Relaxed crystal structures

SnPO3F (P21/c), relaxed in r2SCAN+rVV10:
{"group": "P2_1/c", "cell": {"a": 4.623, "b": 12.443, "c": 6.098, "beta": 98.1}, "sites": [["Sn", "4e", 0.0289, 0.1248, 0.2654], ["P", "4e", 0.4028, 0.6483, 0.842], ["O", "4e", 0.2131, 0.7302, 0.7072], ["O", "4e", 0.2401, 0.5752, 0.9829], ["O", "4e", 0.3138, 0.1948, 0.5386], ["F", "4e", 0.4997, 0.5718, 0.6614]]}

SnF2 (P41212), relaxed in r2SCAN+rVV10:
{"group": "P4_12_12", "cell": {"a": 4.983, "c": 8.393}, "sites": [["Sn", "4a", -0.0124, -0.0124, 0], ["F", "8b", 0.1342, 0.2702, 0.1613]]}

Sn3(PO4)F3 (R3), relaxed in r2SCAN+rVV10:
{"group": "R3", "cell": {"a": 11.722, "c": 4.592}, "sites": [["Sn", "9b", 0.2411, 0.1261, 0], ["P", "3a", 0, 0, 0.5038], ["O", "3a", 0, 0, 0.8429], ["O", "9b", 0.1443, 0.0653, 0.4051], ["F", "9b", 0.2003, 0.9329, -0.0464]]}

Sn3P4O12F6 (P-1), relaxed in r2SCAN+rVV10:
{"group": "P-1", "cell": {"a": 8.209, "b": 8.938, "c": 7.644, "alpha": 56.52, "beta": 59.98, "gamma": 89.61}, "sites": [["Sn", "2i", -0.0789, -0.1223, 0.2535], ["Sn", "1e", 0.5, 0.5, 0], ["P", "2i", 0.2419, 0.2814, -0.061], ["P", "2i", -0.3158, 0.1576, 0.1064], ["O", "2i", 0.1265, 0.074, 0.1935], ["O", "2i", -0.2828, 0.0249, 0.3113], ["O", "2i", -0.2853, -0.3089, 0.2964], ["O", "2i", 0.1389, -0.2511, 0.1737], ["O", "2i", 0.4358, 0.3766, -0.1208], ["O", "2i", -0.381, 0.3088, 0.1322], ["F", "2i", 0.104, 0.3936, -0.0132], ["F", "2i", -0.4966, 0.0309, 0.1719], ["F", "2i", -0.2163, -0.3157, 0.638]]}

SnP2O4F5 (I4/m), relaxed in r2SCAN+rVV10:
{"group": "I4/m", "cell": {"a": 9.471, "c": 9.07}, "sites": [["Sn", "4e", 0, 0, 0.15], ["P", "8h", 0.1731, 0.2601, 0], ["O", "16i", 0.1257, 0.193, 0.1414], ["F", "8h", 0.3335, 0.2734, 0], ["F", "8h", 0.1283, 0.4154, 0], ["F", "4e", 0, 0, 0.3565]]}

SnP2O4F5 (P4/nnc), relaxed in r2SCAN+rVV10:
{"group": "P4/nnc", "origin": 1, "cell": {"a": 6.487, "c": 17.737}, "sites": [["Sn", "4e", 0, 0, 0.078], ["P", "8g", 0.5, 0, 0.1293], ["O", "16k", 0.319, 0.0729, 0.0848], ["F", "16k", 0.4346, 0.8286, 0.1838], ["F", "4e", 0, 0, 0.1863]]}

SnF3 (R-3), relaxed in r2SCAN+rVV10:
{"group": "R-3", "cell": {"a": 5.262, "c": 15.79}, "sites": [["Sn", "3a", 0, 0, 0], ["Sn", "3b", 0, 0, 0.5], ["F", "18f", 0.0125, 0.3096, 0.4262]]}

SnPO3F (P-3), relaxed in r2SCAN+rVV10:
{"group": "P-3", "cell": {"a": 5.023, "c": 9.575}, "sites": [["Sn", "2d", "1/3", "2/3", 0.141], ["P", "2d", "2/3", "1/3", 0.3083], ["F", "2d", "2/3", "1/3", 0.4694], ["O", "6g", 0.6443, 0.612, 0.2642]]}

SnPO3 (P21/c), relaxed in r2SCAN:
{"group": "P2_1/n", "cell": {"a": 8.218, "b": 8.212, "c": 6.158, "beta": 94}, "sites": [["Sn", "4e", 0.2677, 0.3988, -0.0306], ["P", "4e", 0.0567, 0.556, 0.3633], ["O", "4e", 0.2075, 0.6483, 0.4574], ["O", "4e", 0.1009, 0.4137, 0.2184], ["O", "4e", 0.0679, 0.3278, 0.7509]]}

SnPO3F (Pnma), relaxed in r2SCAN+rVV10:
{"group": "Pnma", "cell": {"a": 8.789, "b": 5.526, "c": 7.76}, "sites": [["Sn", "4c", 0.1892, 0.25, 0.1866], ["P", "4c", 0.1076, 0.25, 0.6365], ["F", "4c", -0.071, 0.25, 0.6149], ["O", "4c", 0.1752, 0.25, 0.4586], ["O", "8d", 0.1382, 0.0192, 0.7362]]}

Sn2OF2 (C2/m), relaxed in r2SCAN:
{"group": "C2/m", "cell": {"a": 9.339, "b": 8.084, "c": 5.057, "beta": 96.96}, "sites": [["Sn", "4i", 0.2822, 0, 0.4863], ["Sn", "4g", 0, 0.2027, 0], ["O", "4i", 0.1066, 0, 0.1959], ["F", "8j", 0.1736, 0.1777, 0.7001]]}

Sn3F8 (P21/c), relaxed in r2SCAN+rVV10:
{"group": "P2_1/c", "cell": {"a": 5.044, "b": 5.278, "c": 13.387, "beta": 67.77}, "sites": [["Sn", "2a", 0, 0, 0], ["Sn", "4e", 0.3486, 0.4499, 0.1674], ["F", "4e", 0.58, 0.6115, 0.253], ["F", "4e", -0.2199, 0.3187, 0.0542], ["F", "4e", 0.3595, 0.1917, -0.0449], ["F", "4e", -0.0169, 0.0408, -0.1441]]}
